Relaxed structures from a DFT study of the reaction MoO2Cl2 → MoO2Cl* + Cl* (dissociative adsorption) on bare β-Ga2O3(010)

They can include metastable forms and reference structures, such as a clean host or a free molecule. Learned potentials proposed many of the starting structures, and made any amorphous part.

A slab (Cl2Ga48MoO74), relaxed in r2SCAN+rVV10 with the first 40 atoms held:
125
Lattice="11.595 0 0 -2.9132 11.8541 0 0 0 27.5" pbc="T T F"
O 1.456 0.069 6.014
O 7.253 0.069 6.014
O 1.499 3.641 6.036
O 7.296 3.641 6.036
O 4.134 3.983 6
O 9.931 3.983 6
O -1.263 7.878 6
O 4.535 7.878 6
O 1.372 8.219 6.035
O 7.17 8.219 6.035
O 1.416 11.791 6.014
O 7.213 11.791 6.014
Ga 1.415 1.8 6.404
Ga 7.213 1.8 6.404
Ga -0.049 4.481 6.366
Ga 5.748 4.481 6.366
Ga 2.92 7.38 6.366
Ga 8.718 7.38 6.366
Ga 1.456 10.06 6.404
Ga 7.253 10.06 6.404
Ga 4.34 0.983 7.488
Ga 10.137 0.983 7.488
Ga 3.006 4.064 7.471
Ga 8.803 4.064 7.471
Ga -0.135 7.796 7.471
Ga 5.663 7.796 7.471
Ga -1.469 10.877 7.488
Ga 4.329 10.877 7.488
O 0.099 5.854 7.574
O 5.896 5.854 7.574
O 2.772 6.006 7.574
O 8.57 6.006 7.574
O 0.068 2.008 7.723
O 5.866 2.008 7.723
O 2.818 2.07 7.684
O 8.616 2.07 7.684
O 0.053 9.79 7.684
O 5.85 9.79 7.684
O 2.803 9.852 7.722
O 8.6 9.852 7.722
O 4.191 4.083 9.048
O 9.98 4.077 9.049
O 4.463 7.783 9.042
O 10.095 0.024 9.119
O 1.553 3.876 9.126
O 7.367 3.88 9.113
O -1.33 7.804 9.054
O 7.099 7.986 9.114
O -1.42 11.849 9.101
O 4.361 11.82 9.131
O 1.378 11.85 9.083
Ga 7.146 1.883 9.243
Ga 0.004 4.914 9.186
Ga 5.814 4.918 9.19
Ga 2.853 6.925 9.197
Ga 8.644 6.946 9.191
O 1.304 7.989 9.156
Ga 1.55 9.95 9.191
Ga 1.318 1.902 9.262
Ga 7.329 9.973 9.259
Ga 3.012 4.001 10.535
Ga 8.785 4.038 10.536
Ga -0.186 7.825 10.549
Ga 5.659 7.843 10.519
Ga 4.335 1.052 10.563
O 2.795 2.076 10.606
O 0.073 9.812 10.643
O 5.893 9.782 10.639
Ga -1.485 10.894 10.648
Ga 10.092 0.996 10.682
O 5.949 1.887 10.726
O 8.551 2.045 10.666
O 2.824 5.908 10.707
O 5.838 5.934 10.696
O 0.083 5.952 10.679
O 8.666 5.964 10.712
O 2.715 10.002 10.724
Ga 4.364 10.827 10.687
O 0.12 1.847 10.758
O 8.538 9.985 10.752
O 10.056 3.965 12.001
O 4.438 7.911 12.034
O 1.454 3.83 12.128
O 4.24 3.909 12.09
O 7.302 3.898 12.072
O 7.247 7.999 12.141
Ga 1.388 10.049 12.065
O 1.602 0.038 12.212
O 4.277 0.108 12.201
O -1.255 7.888 12.163
O 1.484 8.083 12.238
Ga 7.121 1.913 12.325
Ga 5.778 4.949 12.298
Ga -0.033 4.967 12.264
Ga 2.936 6.896 12.289
Ga 8.762 6.914 12.34
O 4.359 11.78 12.302
O 7.063 11.85 12.267
Ga 1.143 1.908 12.413
Ga 7.466 9.946 12.4
Ga 8.745 4.137 13.347
Ga 5.781 7.71 13.346
Ga 4.319 1.557 13.369
Ga 2.86 4.156 13.388
Ga 0.114 7.675 13.499
O 8.616 2.327 13.629
O 0.163 9.783 13.586
Ga 10.012 1.157 13.734
O 5.88 9.509 13.708
Ga -1.428 10.813 13.684
O 5.951 1.963 13.779
O 2.757 2.33 13.777
O 8.692 5.849 13.795
O 0.032 5.916 13.773
O 2.877 5.881 13.777
O 5.787 5.99 13.77
O 8.651 9.962 13.827
Ga 4.636 10.813 13.824
O 0.079 1.716 13.907
O 2.878 10.215 14.265
O 1.031 8.156 15.305
Mo 1.45 9.848 15.345
Cl 8.719 0.052 15.429
Cl -0.263 11.606 15.629
O 1.932 10.133 16.926

A slab (Cl2Ga48MoO74), relaxed in r2SCAN+rVV10 with the first 40 atoms held:
125
Lattice="11.595 0 0 -2.9132 11.8541 0 0 0 27.5" pbc="T T F"
O 1.456 0.069 6.014
O 7.253 0.069 6.014
O 1.499 3.641 6.036
O 7.296 3.641 6.036
O 4.134 3.983 6
O 9.931 3.983 6
O -1.263 7.878 6.001
O 4.535 7.878 6.001
O 1.372 8.219 6.035
O 7.17 8.219 6.035
O 1.416 11.791 6.014
O 7.213 11.791 6.014
Ga 1.415 1.8 6.404
Ga 7.212 1.8 6.404
Ga -0.049 4.481 6.366
Ga 5.748 4.481 6.366
Ga 2.92 7.38 6.366
Ga 8.718 7.38 6.366
Ga 1.456 10.06 6.404
Ga 7.253 10.06 6.404
Ga 4.34 0.983 7.488
Ga 10.137 0.983 7.488
Ga 3.006 4.064 7.47
Ga 8.803 4.064 7.47
Ga -0.135 7.796 7.471
Ga 5.663 7.796 7.471
Ga -1.469 10.877 7.488
Ga 4.329 10.877 7.488
O 0.099 5.854 7.574
O 5.896 5.854 7.574
O 2.772 6.006 7.574
O 8.57 6.006 7.574
O 0.068 2.008 7.723
O 5.866 2.008 7.723
O 2.818 2.07 7.684
O 8.616 2.07 7.684
O 0.053 9.79 7.684
O 5.85 9.79 7.684
O 2.803 9.852 7.722
O 8.6 9.852 7.722
O 4.184 4.072 9.032
O -1.326 7.816 9.046
O 4.469 7.785 9.04
O 4.295 0.018 9.116
O 10.092 0.025 9.111
O 1.542 3.852 9.142
O 7.365 3.883 9.092
O 9.986 4.07 9.051
O 1.298 7.999 9.139
O 7.095 7.991 9.108
O 4.38 11.839 9.111
Ga 7.129 1.895 9.23
Ga 0.005 4.917 9.194
Ga 5.81 4.912 9.182
Ga 2.852 6.947 9.189
Ga 8.646 6.96 9.177
Ga 1.542 9.973 9.194
Ga 7.352 9.973 9.246
O -1.417 11.803 9.151
Ga 1.311 1.858 9.261
Ga 3.003 4.013 10.504
Ga 8.779 4.044 10.527
Ga -0.169 7.844 10.534
Ga 5.65 7.821 10.528
Ga 4.314 1.023 10.658
Ga 10.082 1.017 10.657
O 5.917 1.895 10.692
O 2.755 2.052 10.668
O 8.536 2.058 10.655
O 2.75 5.915 10.681
O 5.823 5.919 10.684
O 0.05 5.955 10.694
O 8.66 5.965 10.685
O 0.141 9.812 10.71
O 5.907 9.786 10.663
O 2.803 9.952 10.658
O 8.533 9.974 10.738
Ga -1.454 10.839 10.744
Ga 4.401 10.869 10.662
O 0.124 1.827 10.774
O 7.319 3.937 12.019
O 4.181 3.991 12.011
O 10.046 3.955 12.019
O 4.373 7.86 12.014
O -1.339 7.924 12.087
O 7.146 7.96 12.092
Ga 1.636 9.987 12.093
O 9.891 0.004 12.214
O 1.405 3.803 12.189
O 1.406 8.07 12.227
O 4.292 0.017 12.264
Ga 1.303 1.87 12.32
Ga 7.053 1.964 12.281
Ga 5.751 4.918 12.289
Ga -0.047 4.96 12.278
Ga 2.871 6.849 12.294
Ga 8.689 6.933 12.291
Ga 7.342 9.917 12.302
O -1.287 11.83 12.308
O 4.304 11.813 12.283
Ga 8.711 4.179 13.331
Ga 5.698 7.67 13.346
Ga 2.892 4.094 13.376
Ga -0.066 7.656 13.418
O 5.832 2.257 13.604
Ga 9.851 1.114 13.7
Ga 4.34 1.333 13.662
O 2.752 2.263 13.72
O 8.576 2.376 13.656
O 5.766 9.467 13.68
O 8.489 9.945 13.727
Ga 4.475 10.713 13.741
O 2.83 5.828 13.778
O 0.003 5.934 13.79
O 8.688 5.896 13.767
O 5.77 5.953 13.767
O 0.054 1.323 13.907
O 2.717 10.015 13.914
Ga -2.141 11.397 13.918
O 0.175 9.315 14.204
O 4.508 0.265 15.212
Mo 1.309 10.361 15.205
Cl 8.506 0.021 15.361
Cl -1.053 11.298 15.901
O 1.779 9.711 16.67

A slab (Cl2Ga48MoO74), relaxed in r2SCAN+rVV10 with the first 40 atoms held:
125
Lattice="11.595 0 0 -2.9132 11.8541 0 0 0 25" pbc="T T F"
O 1.456 0.069 6.014
O 7.253 0.069 6.014
O 1.499 3.641 6.036
O 7.296 3.641 6.036
O 4.134 3.983 6
O 9.931 3.983 6
O -1.263 7.878 6.001
O 4.535 7.878 6.001
O 1.372 8.219 6.035
O 7.17 8.219 6.035
O 1.416 11.791 6.014
O 7.213 11.791 6.014
Ga 1.415 1.8 6.404
Ga 7.213 1.8 6.404
Ga -0.049 4.481 6.366
Ga 5.748 4.481 6.366
Ga 2.92 7.38 6.366
Ga 8.718 7.38 6.366
Ga 1.456 10.06 6.404
Ga 7.253 10.06 6.404
Ga 4.34 0.983 7.488
Ga 10.137 0.983 7.488
Ga 3.006 4.064 7.471
Ga 8.803 4.064 7.471
Ga -0.135 7.796 7.471
Ga 5.663 7.796 7.471
Ga -1.469 10.877 7.488
Ga 4.329 10.877 7.488
O 0.099 5.854 7.574
O 5.896 5.854 7.574
O 2.772 6.006 7.574
O 8.57 6.006 7.574
O 0.068 2.008 7.723
O 5.866 2.008 7.723
O 2.818 2.07 7.684
O 8.616 2.07 7.684
O 0.053 9.79 7.684
O 5.85 9.79 7.684
O 2.803 9.852 7.723
O 8.6 9.852 7.723
O 9.984 4.091 9.041
O 10.103 0.012 9.1
O 1.557 3.89 9.099
O 7.368 3.885 9.095
O 4.172 4.069 9.076
O -1.307 7.797 9.057
O 4.496 7.781 9.098
O 1.325 7.981 9.146
O -1.419 11.845 9.1
O 1.376 11.84 9.058
O 4.377 11.811 9.142
Ga 1.338 1.901 9.227
Ga 7.154 1.878 9.219
Ga 0.006 4.928 9.187
Ga 5.804 4.903 9.178
Ga 2.879 6.924 9.21
Ga 8.66 6.964 9.189
O 7.095 7.984 9.158
Ga 1.573 9.942 9.243
Ga 7.33 9.956 9.24
Ga 4.35 1.035 10.522
Ga 2.943 4.006 10.543
Ga 8.797 4.071 10.518
Ga 10.146 1.039 10.618
O 2.777 2.061 10.624
O 8.593 2.075 10.616
Ga -0.139 7.842 10.56
Ga 5.659 7.812 10.63
Ga -1.454 10.865 10.632
O 0.161 1.901 10.704
O 5.945 1.936 10.692
O 0.064 5.945 10.688
O 2.88 5.914 10.739
O 5.788 5.877 10.71
O 8.576 5.973 10.706
O 0.107 9.825 10.7
O 5.923 9.792 10.714
O 8.548 9.946 10.722
O 2.724 10.004 10.744
Ga 4.359 10.828 10.729
O 10.038 4.001 11.998
O 7.336 3.843 12.062
O 1.531 3.904 12.057
O -1.409 7.907 12.071
O 1.347 8.011 12.124
O 7.385 0.035 12.239
O 10.107 0.09 12.193
O 4.221 0.212 12.172
Ga 7.272 1.918 12.2
O 4.28 3.678 12.2
Ga 5.772 4.825 12.24
O 4.45 7.871 12.17
Ga 1.227 1.9 12.335
Ga -0.026 4.96 12.284
Ga 2.863 6.946 12.319
Ga 8.634 6.917 12.338
O 7.067 7.972 12.281
Ga 1.507 10.018 12.284
Ga 7.342 9.999 12.251
O -1.401 11.798 12.265
Ga 4.304 1.82 13.136
Ga 8.756 4.13 13.375
Ga -0.071 7.722 13.4
Ga 2.805 4.173 13.454
Ga 5.655 7.469 13.549
Ga -1.541 10.415 13.475
Ga 10.15 1.29 13.625
O 0.067 2.181 13.695
O 8.614 2.305 13.678
O 5.9 9.969 13.681
O 2.619 10.084 13.715
O 5.982 1.616 13.762
O 2.738 2.357 13.842
O 5.842 5.707 13.762
O 2.935 5.892 13.786
O 8.715 5.852 13.794
O 0.065 5.988 13.766
O -0.013 9.55 13.782
O 8.438 9.86 13.787
Ga 3.457 11.617 13.794
O 9.963 0.146 15.114
Mo 6.009 10.604 15.321
O 4.442 11.372 15.463
Cl 5.186 8.093 15.624
Cl 6.877 10.06 17.366

A slab (Cl2Ga48MoO74), relaxed in r2SCAN+rVV10 with the first 40 atoms held:
125
Lattice="11.595 0 0 -2.9132 11.8541 0 0 0 25" pbc="T T F"
O 1.456 0.069 6.014
O 7.253 0.069 6.014
O 1.499 3.641 6.036
O 7.296 3.641 6.036
O 4.134 3.983 6
O 9.931 3.983 6
O -1.263 7.878 6.001
O 4.535 7.878 6.001
O 1.372 8.219 6.035
O 7.17 8.219 6.035
O 1.416 11.791 6.014
O 7.213 11.791 6.014
Ga 1.415 1.8 6.404
Ga 7.213 1.8 6.404
Ga -0.049 4.481 6.366
Ga 5.748 4.481 6.366
Ga 2.92 7.38 6.366
Ga 8.718 7.38 6.366
Ga 1.456 10.06 6.404
Ga 7.253 10.06 6.404
Ga 4.34 0.983 7.488
Ga 10.137 0.983 7.488
Ga 3.006 4.064 7.471
Ga 8.803 4.064 7.471
Ga -0.135 7.796 7.471
Ga 5.663 7.796 7.471
Ga -1.469 10.877 7.488
Ga 4.329 10.877 7.488
O 0.099 5.854 7.574
O 5.896 5.854 7.574
O 2.772 6.006 7.574
O 8.57 6.006 7.574
O 0.068 2.008 7.723
O 5.866 2.008 7.723
O 2.818 2.07 7.684
O 8.616 2.07 7.684
O 0.053 9.79 7.684
O 5.85 9.79 7.684
O 2.803 9.852 7.723
O 8.6 9.852 7.723
O 4.287 0.001 9.088
O 10.098 0.008 9.102
O 1.548 3.888 9.127
O 7.358 3.88 9.114
O 4.17 4.058 9.057
O 9.976 4.1 9.057
O -1.303 7.795 9.082
O 4.489 7.794 9.072
O 1.321 7.984 9.119
O 7.095 7.983 9.135
O -1.422 11.844 9.083
O 4.374 11.83 9.114
Ga 1.336 1.905 9.232
Ga -0.002 4.947 9.21
Ga 5.795 4.899 9.174
Ga 2.874 6.941 9.192
Ga 8.661 6.957 9.196
Ga 1.544 9.958 9.238
Ga 7.315 9.954 9.2
Ga 7.137 1.89 9.253
Ga 8.783 4.047 10.546
Ga 4.328 0.997 10.612
Ga 10.127 1.042 10.625
O 8.576 2.056 10.633
Ga 2.977 4.018 10.552
Ga 5.647 7.795 10.586
Ga -0.078 7.854 10.552
O 5.866 9.798 10.646
Ga -1.482 10.844 10.586
O 0.177 1.827 10.716
O 5.946 1.842 10.742
O 2.755 2.003 10.672
O 2.862 5.945 10.706
O 5.853 5.905 10.679
O 0.018 5.965 10.734
O 8.654 5.991 10.732
O 0.078 9.789 10.665
O 8.502 9.937 10.72
O 2.722 9.98 10.73
Ga 4.315 10.872 10.677
O 1.551 3.875 12.041
O 4.248 3.868 12.036
O 10.041 3.975 12.009
O 7.331 3.847 12.061
O 1.376 7.975 12.1
Ga 7.158 10.016 12.116
O 4.191 0.035 12.225
O 10.093 0.072 12.212
Ga 5.784 4.875 12.243
O 4.486 7.889 12.154
O 7.152 8.016 12.206
Ga 1.31 1.838 12.31
Ga 7.15 1.884 12.348
Ga 0.005 4.887 12.303
Ga 2.936 6.902 12.319
O -1.444 8.127 12.275
O -1.474 11.592 12.293
O 4.443 11.82 12.273
Ga 8.675 6.924 12.351
Ga 1.644 9.967 12.351
Ga -1.464 9.992 13.214
Ga 4.358 1.42 13.428
Ga 2.919 4.11 13.369
Ga 8.74 4.119 13.371
Ga 5.779 7.629 13.532
Ga 0.081 7.66 13.468
Ga 10.179 1.331 13.618
O 0.117 2.186 13.628
O 5.942 9.809 13.619
O 2.805 2.263 13.726
O 8.632 2.298 13.703
O 5.775 5.843 13.719
O 2.796 9.817 13.738
O 5.976 1.896 13.799
O 2.834 5.837 13.775
O 8.676 5.848 13.79
O -0.027 5.935 13.774
Ga 4.295 10.72 13.768
O 0.115 9.47 13.898
O 8.471 9.799 13.998
O 10.277 0.191 15.123
Mo 7.22 10.303 15.307
Cl 6.207 7.995 15.748
Cl 4.811 11.104 15.954
O 7.916 10.042 16.803

A slab (Cl2Ga48MoO74), relaxed in r2SCAN+rVV10 with the first 40 atoms held:
125
Lattice="11.595 0 0 -2.9132 11.8541 0 0 0 25" pbc="T T F"
O 1.456 0.069 6.014
O 7.253 0.069 6.014
O 1.499 3.641 6.036
O 7.296 3.641 6.036
O 4.134 3.983 6
O 9.931 3.983 6
O -1.263 7.878 6.001
O 4.535 7.878 6.001
O 1.372 8.219 6.035
O 7.17 8.219 6.035
O 1.416 11.791 6.014
O 7.213 11.791 6.014
Ga 1.415 1.8 6.404
Ga 7.213 1.8 6.404
Ga -0.049 4.481 6.366
Ga 5.748 4.481 6.366
Ga 2.92 7.38 6.366
Ga 8.718 7.38 6.366
Ga 1.456 10.06 6.404
Ga 7.253 10.06 6.404
Ga 4.34 0.983 7.488
Ga 10.137 0.983 7.488
Ga 3.006 4.064 7.471
Ga 8.803 4.064 7.471
Ga -0.135 7.796 7.471
Ga 5.663 7.796 7.471
Ga -1.469 10.877 7.488
Ga 4.329 10.877 7.488
O 0.099 5.854 7.574
O 5.896 5.854 7.574
O 2.772 6.006 7.574
O 8.57 6.006 7.574
O 0.068 2.008 7.723
O 5.866 2.008 7.723
O 2.818 2.07 7.684
O 8.616 2.07 7.684
O 0.053 9.79 7.684
O 5.85 9.79 7.684
O 2.803 9.852 7.723
O 8.6 9.852 7.723
O 4.477 7.792 9.041
O 4.295 0.011 9.095
O 10.096 0.001 9.086
O 1.546 3.872 9.107
O 7.341 3.882 9.139
O 4.177 4.088 9.051
O 9.973 4.079 9.06
O -1.332 7.79 9.065
O 1.286 7.986 9.128
O 7.112 7.989 9.137
O -1.409 11.818 9.127
O 4.373 11.845 9.116
Ga 1.331 1.881 9.246
Ga 0.003 4.917 9.188
Ga 5.795 4.935 9.202
Ga 8.646 6.925 9.204
Ga 2.855 6.96 9.178
Ga 1.532 9.962 9.175
Ga 7.126 1.896 9.26
Ga 7.354 9.955 9.265
Ga 2.973 4.037 10.525
Ga 8.779 4.003 10.544
Ga 5.638 7.875 10.543
Ga 4.307 1.047 10.606
Ga 10.104 1.004 10.601
O 2.76 2.06 10.635
O 8.566 2.053 10.638
Ga -0.167 7.812 10.557
O 2.797 9.936 10.621
O 0.152 1.808 10.748
O -0.005 5.913 10.713
O 8.62 5.923 10.729
O 2.778 5.955 10.68
O 5.848 5.976 10.696
O 0.114 9.795 10.686
O 5.904 9.811 10.656
Ga -1.457 10.861 10.697
Ga 4.39 10.872 10.67
O 5.933 1.859 10.752
O 8.524 10.015 10.777
O 1.483 3.862 12.037
O 4.245 4.003 12.004
Ga 1.604 9.973 12.028
O 9.998 3.86 12.081
O -1.384 7.92 12.105
O 4.365 7.941 12.051
O 4.212 0.01 12.156
O 9.976 0.082 12.235
O 7.219 3.846 12.162
O 1.311 8.017 12.176
O 7.167 8.058 12.17
Ga 1.303 1.875 12.344
Ga -0.057 4.868 12.278
Ga 5.75 5.016 12.305
Ga 2.857 6.899 12.287
Ga 8.645 6.925 12.323
O -1.318 11.755 12.325
O 4.342 11.785 12.315
Ga 6.942 1.88 12.423
Ga 7.425 10.023 12.415
Ga 2.908 4.139 13.321
Ga 10.094 1.502 13.402
Ga 8.644 4.13 13.396
Ga -0.108 7.566 13.419
Ga 5.701 7.799 13.385
Ga 4.186 1.186 13.606
O 2.78 2.333 13.613
O 2.848 5.854 13.749
O 5.77 9.625 13.743
O 2.507 9.988 13.672
O 0.125 1.958 13.78
O 8.527 2.29 13.788
O -0.019 5.848 13.785
O 8.669 5.86 13.781
O 5.782 6.066 13.773
Ga -1.402 10.645 13.815
Ga 4.253 10.637 13.754
O 5.804 1.809 13.863
O 8.586 9.956 13.863
O -0.074 9.219 14.324
Cl 2.907 0.023 15.263
Mo 1.574 9.469 15.446
O 2.083 7.878 15.531
Cl 3.701 10.853 15.983
O 1.133 9.84 17.029

A slab (Cl2Ga48MoO74), relaxed in r2SCAN+rVV10 with the first 40 atoms held:
125
Lattice="11.595 0 0 -2.9132 11.8541 0 0 0 25" pbc="T T F"
O 1.456 0.069 6.014
O 7.253 0.069 6.014
O 1.499 3.641 6.036
O 7.296 3.641 6.036
O 4.134 3.983 6
O 9.931 3.983 6
O -1.263 7.878 6.001
O 4.535 7.878 6.001
O 1.372 8.219 6.035
O 7.17 8.219 6.035
O 1.416 11.791 6.014
O 7.213 11.791 6.014
Ga 1.415 1.8 6.404
Ga 7.212 1.8 6.404
Ga -0.049 4.481 6.366
Ga 5.748 4.481 6.366
Ga 2.92 7.38 6.366
Ga 8.718 7.38 6.366
Ga 1.456 10.06 6.404
Ga 7.253 10.06 6.404
Ga 4.34 0.983 7.488
Ga 10.137 0.983 7.488
Ga 3.006 4.064 7.47
Ga 8.803 4.064 7.47
Ga -0.135 7.796 7.471
Ga 5.663 7.796 7.471
Ga -1.469 10.877 7.488
Ga 4.329 10.877 7.488
O 0.099 5.854 7.574
O 5.896 5.854 7.574
O 2.772 6.006 7.574
O 8.57 6.006 7.574
O 0.068 2.008 7.723
O 5.866 2.008 7.723
O 2.818 2.07 7.684
O 8.616 2.07 7.684
O 0.053 9.79 7.684
O 5.85 9.79 7.684
O 2.803 9.852 7.722
O 8.6 9.852 7.722
O 4.287 0.001 9.088
O 10.098 0.009 9.102
O 1.548 3.888 9.127
O 7.359 3.88 9.114
O 4.17 4.058 9.057
O 9.976 4.099 9.057
O -1.302 7.795 9.082
O 4.49 7.793 9.073
O 1.321 7.984 9.12
O 7.096 7.983 9.135
O -1.423 11.844 9.082
O 4.374 11.829 9.114
Ga 1.336 1.906 9.232
Ga -0.003 4.947 9.209
Ga 5.795 4.899 9.174
Ga 2.875 6.941 9.192
Ga 8.661 6.957 9.195
Ga 1.545 9.958 9.239
Ga 7.315 9.954 9.201
Ga 7.137 1.89 9.253
Ga 8.783 4.047 10.545
Ga 4.329 0.998 10.611
Ga 10.127 1.041 10.626
O 8.575 2.055 10.634
Ga 2.977 4.017 10.551
Ga 5.65 7.794 10.588
Ga -0.079 7.854 10.553
O 5.868 9.798 10.647
Ga -1.482 10.845 10.585
O 0.177 1.827 10.717
O 5.946 1.843 10.74
O 2.755 2.003 10.67
O 2.862 5.944 10.706
O 5.852 5.904 10.679
O 0.019 5.965 10.734
O 8.654 5.991 10.731
O 0.078 9.79 10.665
O 8.503 9.937 10.721
O 2.722 9.98 10.731
Ga 4.316 10.871 10.677
O 1.551 3.874 12.04
O 4.248 3.866 12.036
O 10.041 3.975 12.009
O 7.333 3.847 12.06
O 1.377 7.975 12.1
Ga 7.161 10.015 12.12
O 4.191 0.037 12.225
O 10.093 0.072 12.213
Ga 5.784 4.872 12.243
O 4.486 7.888 12.156
O 7.151 8.012 12.204
Ga 1.311 1.835 12.311
Ga 7.152 1.884 12.346
Ga 0.005 4.886 12.302
Ga 2.936 6.901 12.319
Ga 8.676 6.923 12.349
O -1.443 8.126 12.272
O -1.472 11.594 12.292
O 4.444 11.82 12.271
Ga 1.642 9.969 12.352
Ga -1.464 9.993 13.211
Ga 4.359 1.423 13.426
Ga 2.919 4.11 13.369
Ga 8.74 4.12 13.371
Ga 5.778 7.622 13.531
Ga 0.082 7.658 13.468
Ga 10.179 1.332 13.617
O 0.118 2.186 13.63
O 5.941 9.81 13.617
O 2.806 2.263 13.726
O 8.633 2.299 13.704
O 5.773 5.837 13.72
O 2.794 9.822 13.741
O 5.978 1.898 13.797
O 2.833 5.838 13.775
O 8.677 5.849 13.79
O -0.027 5.934 13.774
Ga 4.295 10.72 13.766
O 0.115 9.469 13.894
O 8.466 9.799 13.981
O 10.284 0.19 15.121
Mo 7.221 10.303 15.302
Cl 6.21 7.994 15.746
Cl 4.82 11.105 15.953
O 7.93 10.036 16.792

A slab (Cl2Ga48MoO74), relaxed in r2SCAN+rVV10 with the first 40 atoms held:
125
Lattice="11.595 0 0 -2.9132 11.8541 0 0 0 25" pbc="T T F"
O 1.456 0.069 6.014
O 7.253 0.069 6.014
O 1.499 3.641 6.036
O 7.296 3.641 6.036
O 4.134 3.983 6
O 9.931 3.983 6
O -1.263 7.878 6.001
O 4.535 7.878 6.001
O 1.372 8.219 6.035
O 7.17 8.219 6.035
O 1.416 11.791 6.014
O 7.213 11.791 6.014
Ga 1.415 1.8 6.404
Ga 7.213 1.8 6.404
Ga -0.049 4.481 6.366
Ga 5.748 4.481 6.366
Ga 2.92 7.38 6.366
Ga 8.718 7.38 6.366
Ga 1.456 10.06 6.404
Ga 7.253 10.06 6.404
Ga 4.34 0.983 7.488
Ga 10.137 0.983 7.488
Ga 3.006 4.064 7.471
Ga 8.803 4.064 7.471
Ga -0.135 7.796 7.471
Ga 5.663 7.796 7.471
Ga -1.469 10.877 7.488
Ga 4.329 10.877 7.488
O 0.099 5.854 7.574
O 5.896 5.854 7.574
O 2.772 6.006 7.574
O 8.57 6.006 7.574
O 0.068 2.008 7.723
O 5.866 2.008 7.723
O 2.818 2.07 7.684
O 8.616 2.07 7.684
O 0.053 9.79 7.684
O 5.85 9.79 7.684
O 2.803 9.852 7.723
O 8.6 9.852 7.723
O 4.193 4.091 9.044
O 9.984 4.08 9.045
O -1.358 7.799 9.029
O 4.451 7.786 9.029
O 4.291 0.007 9.101
O 10.1 0.02 9.12
O 1.552 3.874 9.126
O 7.354 3.877 9.13
O 1.284 7.988 9.129
O 7.099 7.991 9.124
O -1.411 11.844 9.107
O 4.358 11.83 9.125
Ga 0.007 4.912 9.189
Ga 5.812 4.931 9.196
Ga 2.841 6.934 9.187
Ga 8.624 6.927 9.193
Ga 1.547 9.965 9.175
Ga 1.322 1.896 9.267
Ga 7.141 1.884 9.266
Ga 7.334 9.975 9.275
Ga 3.01 4.007 10.524
Ga 8.8 3.999 10.53
Ga -0.199 7.815 10.488
Ga 5.628 7.875 10.506
Ga 4.316 1.035 10.618
O 2.794 2.078 10.612
O 8.575 2.052 10.639
O 0.071 9.795 10.649
O 5.876 9.783 10.612
Ga 10.089 0.981 10.689
O 0.05 5.947 10.69
O 2.816 5.922 10.693
O 8.642 5.928 10.708
O 5.845 5.974 10.692
O 2.745 9.958 10.683
Ga 4.367 10.84 10.677
Ga -1.471 10.914 10.67
O 0.128 1.821 10.77
O 5.941 1.849 10.762
O 8.544 10.022 10.781
O 4.225 3.978 12.049
O 10.032 3.966 12.036
Ga 1.435 9.964 12.023
O 1.43 3.865 12.116
O 7.222 3.861 12.113
O -1.308 7.913 12.077
O 4.445 7.932 12.061
O 1.625 0.041 12.249
O 1.491 8.039 12.167
O 7.3 8.043 12.178
O 1.354 11.841 12.198
Ga -0.052 4.978 12.299
Ga 5.754 4.989 12.29
Ga 2.961 6.87 12.291
Ga 8.745 6.883 12.32
O 4.341 11.77 12.311
O 7.066 11.839 12.299
Ga 1.121 1.934 12.434
Ga 6.937 1.899 12.434
Ga 7.602 9.968 12.491
Ga 8.679 4.115 13.341
Ga 5.817 7.739 13.344
Ga 2.879 4.134 13.357
Ga 0.037 7.713 13.36
Ga 4.106 1.23 13.611
Ga 9.959 1.204 13.718
O 2.682 2.331 13.717
O 8.501 2.309 13.651
O 5.971 9.527 13.744
O 0.29 9.584 13.733
Ga -1.217 10.822 13.732
O 8.701 5.834 13.785
O 2.871 5.86 13.78
O 0.028 6.003 13.79
O 5.801 6.02 13.769
Ga 4.712 10.814 13.807
O 5.754 1.795 13.859
O -0.013 1.853 13.883
O 8.829 10.01 13.893
O 2.973 10.153 14.355
O 0.254 11.726 14.844
Mo 1.524 10.461 15.386
Cl 8.726 0.062 15.451
O 1.004 9.106 16.217
Cl 2.448 11.722 16.994
